Relaxed structures from a DFT study of these cases:
- Al on In's site with added H near the interface of amorphous Al2O3 on bixbyite In2O3(001)
- Al on In's site near the interface of amorphous Al2O3 on bixbyite In2O3(001)

They can include metastable forms and reference structures, such as a clean host or a free molecule. Learned potentials proposed many of the starting structures, and made any amorphous part.

A periodic cell (Al45HIn47O138, charge +1), relaxed in HSE06:
231
Lattice="10.1571 0 0 0 10.1571 0 0 0 26.5713" pbc="T T T"
O 9.598 3.238 0.007
O 6.452 4 0.183
O 1.961 4.505 0.281
O 3.882 9.504 0.369
In 2.693 7.797 0.959
In 7.882 2.701 1.132
In 0.095 4.965 1.097
In 0.224 9.854 1.084
In 7.624 7.772 1.154
In 5.304 0.588 1.259
In 2.725 2.798 1.255
In 5.369 5.447 1.28
O 9.325 1.255 2.123
O 6.328 9.108 2.146
O 1.205 6.442 2.157
O 4.205 4.06 2.262
O 4.019 6.808 2.34
O 1.725 9.185 2.429
O 8.752 4.143 2.502
O 6.81 6.358 2.542
O 9.086 8.677 2.488
O 3.678 1.356 2.569
O 6.51 1.744 2.649
O 1.387 3.639 2.703
In 7.838 0.138 3.339
In 2.665 5.257 3.325
In 9.991 2.685 3.697
In 0.494 7.775 3.657
In 5.536 7.777 3.675
In 4.927 2.695 3.78
In 2.674 0.172 4.004
In 7.805 5.236 4.074
O 9.126 6.818 4.826
O 4.024 8.742 4.768
O 8.76 1.283 4.897
O 1.359 1.716 4.864
O 6.451 3.696 4.859
O 3.67 4.153 4.94
O 1.745 6.369 4.893
O 6.808 9.202 4.872
O 1.268 9.125 5.224
O 4.108 1.352 5.3
O 9.218 4.045 5.283
O 6.339 6.45 5.254
In 0.169 0.509 6.241
In 2.698 2.722 6.243
In 7.788 2.705 6.242
In 0.178 5.599 6.226
In 2.692 7.792 6.216
In 7.776 7.789 6.216
In 5.243 9.979 6.208
In 5.232 4.918 6.259
O 6.351 1.368 7.198
O 1.277 4.064 7.249
O 4.11 6.454 7.214
O 9.203 9.131 7.2
O 1.718 1.313 7.614
O 6.818 4.127 7.601
O 8.756 6.372 7.587
O 1.355 6.834 7.65
O 6.43 8.757 7.633
O 3.665 9.216 7.553
O 9.116 1.752 7.686
O 4.025 3.692 7.715
In 7.77 0.158 8.395
In 2.672 5.271 8.453
In 4.895 7.802 8.749
In 0.494 2.74 8.784
In 5.577 2.71 8.776
In 9.973 7.765 8.78
In 2.693 0.175 9.098
In 7.826 5.241 9.116
O 6.795 1.266 9.936
O 4.008 1.757 9.944
O 6.46 6.821 9.859
O 1.337 8.78 9.889
O 8.741 9.191 9.947
O 9.224 3.712 10.019
O 3.675 6.394 9.955
O 1.598 4.299 10.07
O 6.424 4.064 10.341
O 4.09 9.157 10.318
O 1.244 1.382 10.362
O 9.313 6.329 10.386
In 7.815 2.655 11.217
Al 0.2 4.923 11.215
In 5.176 0.539 11.328
In 2.624 2.72 11.322
In 5.24 5.601 11.267
In 2.677 7.797 11.266
In 7.75 7.804 11.282
In 0.135 10.001 11.305
H 8.111 5.139 12.001
O 4.079 4.043 12.129
O 1.155 6.327 12.219
O 6.29 9.141 12.232
O 9.172 1.45 12.408
O 8.774 4.549 12.407
O 6.428 1.846 12.614
O 1.147 3.711 12.597
O 6.833 6.321 12.591
O 9.1 8.811 12.641
O 4.015 6.859 12.674
O 1.681 9.131 12.653
O 3.584 1.317 12.835
In 2.666 5.259 13.319
In 7.653 0.143 13.446
In 0.398 7.686 13.749
In 4.894 2.726 13.842
In 5.5 7.741 13.923
In 10.084 2.663 13.952
In 2.574 0.009 14.271
In 7.851 5.353 14.272
O 3.735 4.21 14.748
O 8.909 7.02 14.858
O 6.972 8.946 14.875
O 4.176 9.036 14.976
O 1.089 1.351 15.069
O 6.712 3.577 15.079
O 8.689 1.129 15.196
O 5.809 1.234 15.168
O 9.357 4.155 15.226
O 6.053 6.122 15.246
O 2.06 6.254 15.183
O 1.091 8.859 15.413
Al 7.248 1.996 15.78
Al 8.007 8.1 15.961
Al 0.006 0.135 16.097
Al 4.796 0.124 16.076
O 3.357 1.141 16.24
Al 3.012 4.895 16.235
Al 6.005 4.727 16.278
O 1.566 3.815 16.363
Al 1.622 7.266 16.637
Al 1.94 2.056 16.739
Al 0.035 4.736 16.683
O 9.141 9.065 16.933
O 4.591 4.066 17.08
O 0.07 6.459 17.156
O 7.074 7.584 17.346
O 7.465 4.861 17.371
O 0.655 1.046 17.523
O 7.28 2.056 17.539
O 2.814 6.091 17.578
O 5.591 9.881 17.567
O 1.446 8.459 18.008
O 9.75 3.898 18.268
O 2.443 2.774 18.441
Al 7.988 3.447 18.415
Al 7.613 6.307 18.397
Al 9.857 8.146 18.382
Al 4.163 3.193 18.553
Al 5.859 8.276 18.573
Al 6.498 0.805 18.717
O 4.136 7.959 18.922
Al 0.766 0.704 19.277
Al 1.086 3.59 19.326
Al 2.608 8.701 19.321
O 4.998 1.802 19.361
Al 3.31 6.189 19.361
O 6.229 6.59 19.386
O 8.915 6.951 19.447
O 4.28 4.565 19.635
O 6.815 9.401 19.594
O 9.741 9.544 19.607
O 2.465 0.251 19.745
O 6.93 3.916 19.71
O 7.709 1.451 20.018
O 0.302 2.2 20.152
O 1.862 4.91 20.181
O 2.123 7.331 20.294
Al 5.949 5.334 20.598
Al 8.236 9.842 20.659
Al 3.943 1.014 20.777
Al 6.503 2.58 20.918
O 4.301 6.261 21.205
Al 8.581 6.792 21.261
Al 3.717 4.247 21.409
O 3.112 2.486 21.495
Al 9.285 2.278 21.57
Al 1.679 6.171 21.629
O 5.548 1.242 21.732
O 7.321 5.685 21.73
O 5.465 3.955 21.779
O 7.908 8.382 21.797
O 3.754 9.51 21.776
O 9.19 0.548 22.01
O 10.071 6.128 21.998
O 7.776 2.96 22.099
Al 4.004 7.721 22.19
O 0.164 3.402 22.494
O 2.49 4.684 22.633
Al 1.842 2.874 22.807
O 1.513 0.99 22.949
O 2.419 7.357 22.861
Al 6.965 4.254 23.089
Al 2.957 0.011 23.209
Al 6.955 8.32 23.346
Al 0.023 0.1 23.406
Al 9.995 4.969 23.402
Al 5.746 1.212 23.48
O 5.24 7.745 23.482
O 0.139 8.599 23.968
O 6.917 10.047 23.985
O 4.126 0.944 24.128
O 6.182 2.752 24.172
O 8.462 4.708 24.163
O 6.154 5.405 24.182
O 7.972 7.425 24.446
Al 1.784 7.718 24.543
O 1.659 3.185 24.589
O 0.893 5.891 24.561
O 2.527 9.365 24.664
O 9.508 1.081 24.783
Al 4.852 6.365 24.901
Al 2.339 4.888 25.18
Al 7.524 5.848 25.246
O 4.119 4.6 25.286
Al 7.944 0.374 25.383
Al 9.477 7.814 25.411
O 3.159 6.827 25.471
Al 0.486 2.28 25.582
Al 5.279 3.287 25.585
Al 3.245 0.494 25.759
O 6.047 6.732 26.302
O 0.904 8.102 26.343
O 8.638 9.179 26.33
O 4.23 2.024 26.446
O 1.605 1.197 26.537
O 6.965 1.179 26.54
O 8.813 6.371 26.548

A periodic cell (Al45HIn47O138, charge +1), relaxed in HSE06:
231
Lattice="10.1571 0 0 0 10.1571 0 0 0 26.5713" pbc="T T T"
O 9.594 3.226 0.009
O 6.443 3.986 0.192
O 1.957 4.506 0.272
O 3.878 9.498 0.369
In 2.692 7.787 0.949
In 7.877 2.692 1.128
In 0.089 4.96 1.082
In 7.613 7.763 1.142
In 0.219 9.844 1.074
In 2.718 2.797 1.242
In 5.3 0.583 1.251
In 5.36 5.439 1.274
O 9.321 1.244 2.121
O 6.321 9.101 2.142
O 1.198 6.428 2.159
O 4.195 4.057 2.268
O 4.012 6.801 2.34
O 1.718 9.174 2.422
O 8.752 4.134 2.503
O 6.803 6.35 2.538
O 9.077 8.665 2.483
O 3.67 1.354 2.563
O 6.502 1.736 2.647
O 1.387 3.627 2.7
In 7.83 0.127 3.328
In 2.655 5.248 3.325
In 0.483 7.761 3.644
In 9.986 2.678 3.689
In 5.532 7.771 3.668
In 4.917 2.688 3.772
In 2.665 0.17 3.985
In 7.806 5.233 4.066
O 6.447 3.69 4.846
O 9.119 6.811 4.831
O 4.019 8.745 4.756
O 8.747 1.278 4.885
O 1.349 1.713 4.869
O 1.736 6.351 4.902
O 6.802 9.196 4.869
O 3.658 4.145 4.955
O 1.256 9.12 5.2
O 4.1 1.346 5.295
O 9.219 4.036 5.293
O 6.342 6.445 5.251
In 0.145 0.484 6.216
In 2.696 2.701 6.248
In 7.766 2.693 6.231
In 5.248 4.907 6.249
In 0.156 5.595 6.234
In 2.683 7.811 6.19
In 7.769 7.787 6.222
In 5.241 9.977 6.204
O 6.331 1.368 7.206
O 4.128 6.475 7.184
O 9.194 9.121 7.201
O 1.261 4.05 7.325
O 3.656 9.214 7.546
O 1.701 1.289 7.601
O 6.823 4.128 7.595
O 8.757 6.371 7.606
O 1.345 6.853 7.625
O 6.42 8.758 7.631
O 9.085 1.721 7.659
O 4.024 3.692 7.715
In 2.699 5.316 8.326
In 7.749 0.15 8.418
In 0.434 2.66 8.751
In 5.592 2.719 8.8
In 4.888 7.807 8.756
In 9.963 7.764 8.8
In 2.7 0.175 9.096
In 7.82 5.247 9.138
O 6.425 6.819 9.849
O 1.333 8.794 9.894
O 8.732 9.177 9.944
O 6.834 1.313 9.953
O 4.013 1.747 9.956
O 9.313 3.742 10.008
O 3.616 6.359 9.957
O 1.617 4.588 10.199
O 1.253 1.424 10.343
O 6.434 4.071 10.329
O 4.097 9.155 10.31
O 9.251 6.343 10.435
H 2.328 5.096 10.621
In 5.233 0.542 11.32
In 7.845 2.754 11.309
Al 0.031 4.954 11.348
In 5.252 5.601 11.284
In 2.677 7.835 11.296
In 7.742 7.772 11.309
In 0.112 10.006 11.313
In 2.665 2.589 11.449
O 4.066 4.048 12.097
O 6.299 9.148 12.222
O 1.092 6.314 12.29
O 9.181 1.398 12.383
O 8.871 4.291 12.533
O 6.433 1.853 12.629
O 1.274 3.666 12.624
O 6.763 6.37 12.608
O 9.094 8.791 12.64
O 1.674 9.163 12.647
O 3.978 6.857 12.668
O 3.634 1.277 12.865
In 7.663 0.132 13.45
In 2.66 5.252 13.355
In 0.377 7.703 13.775
In 4.926 2.72 13.881
In 10.027 2.746 13.898
In 5.497 7.722 13.937
In 7.878 5.311 14.126
In 2.553 0.017 14.306
O 3.757 4.202 14.753
O 8.898 6.98 14.844
O 6.97 8.936 14.871
O 1.058 1.395 15.047
O 4.169 9.025 14.982
O 6.721 3.564 15.07
O 8.675 1.112 15.19
O 5.812 1.228 15.195
O 6.097 6.115 15.23
O 2.12 6.267 15.212
O 9.334 4.148 15.29
O 1.087 8.883 15.405
Al 7.259 1.994 15.788
Al 7.997 8.061 15.945
Al 4.79 0.115 16.081
Al 10.135 0.159 16.077
O 3.34 1.133 16.219
Al 6.054 4.733 16.263
Al 3.046 4.899 16.252
O 1.585 3.842 16.377
Al 1.923 2.07 16.709
Al 0.038 4.744 16.701
Al 1.657 7.258 16.66
O 9.139 9.048 16.909
O 4.628 4.076 17.077
O 0.094 6.473 17.164
O 7.479 4.861 17.391
O 7.066 7.581 17.35
O 0.648 1.053 17.509
O 7.3 2.055 17.549
O 2.841 6.09 17.606
O 5.581 9.884 17.578
O 1.462 8.469 18.004
O 9.768 3.91 18.294
O 2.46 2.771 18.434
Al 8.005 3.452 18.422
Al 7.608 6.31 18.404
Al 9.863 8.138 18.357
Al 4.18 3.198 18.543
Al 5.863 8.281 18.576
Al 6.509 0.806 18.717
O 4.144 7.967 18.946
Al 0.77 0.699 19.259
Al 1.107 3.58 19.334
Al 2.608 8.698 19.33
O 5.012 1.808 19.366
Al 3.348 6.2 19.376
O 6.231 6.592 19.403
O 8.918 6.949 19.443
O 4.301 4.563 19.635
O 6.826 9.403 19.592
O 9.747 9.537 19.592
O 2.469 0.25 19.745
O 6.944 3.909 19.721
O 7.722 1.447 20.031
O 0.313 2.187 20.15
O 1.896 4.879 20.22
O 2.122 7.319 20.291
Al 5.954 5.318 20.599
Al 8.248 9.833 20.652
Al 3.941 1.013 20.77
Al 6.5 2.571 20.918
O 4.295 6.257 21.205
Al 8.582 6.783 21.253
Al 3.702 4.243 21.402
O 3.108 2.479 21.497
Al 9.277 2.266 21.553
Al 1.683 6.163 21.63
O 5.543 1.233 21.731
O 7.323 5.678 21.736
O 5.459 3.949 21.782
O 7.913 8.373 21.794
O 3.752 9.502 21.776
O 9.195 0.537 22.007
O 10.073 6.119 21.993
O 7.772 2.945 22.106
Al 4.003 7.717 22.188
O 0.161 3.391 22.486
O 2.498 4.675 22.664
Al 1.838 2.865 22.806
O 2.419 7.351 22.86
O 1.513 0.983 22.955
Al 6.962 4.244 23.086
Al 2.957 0.006 23.207
Al 6.957 8.311 23.337
Al 0.023 0.093 23.402
Al 9.992 4.959 23.394
Al 5.744 1.204 23.477
O 5.241 7.734 23.48
O 0.139 8.591 23.968
O 6.914 10.036 23.982
O 4.126 0.935 24.131
O 6.181 2.74 24.177
O 8.462 4.698 24.162
O 6.151 5.391 24.188
O 7.971 7.416 24.444
Al 1.783 7.711 24.538
O 1.65 3.174 24.591
O 0.884 5.887 24.56
O 2.525 9.358 24.662
O 9.503 1.068 24.784
Al 4.85 6.359 24.897
Al 2.335 4.876 25.162
Al 7.527 5.84 25.238
O 4.116 4.596 25.297
Al 7.939 0.362 25.378
Al 9.477 7.802 25.404
O 3.158 6.825 25.468
Al 0.478 2.268 25.578
Al 5.276 3.281 25.582
Al 3.241 0.486 25.755
O 6.046 6.726 26.303
O 0.9 8.093 26.345
O 8.634 9.166 26.326
O 4.226 2.018 26.446
O 1.6 1.189 26.537
O 6.966 1.164 26.542
O 8.811 6.36 26.545
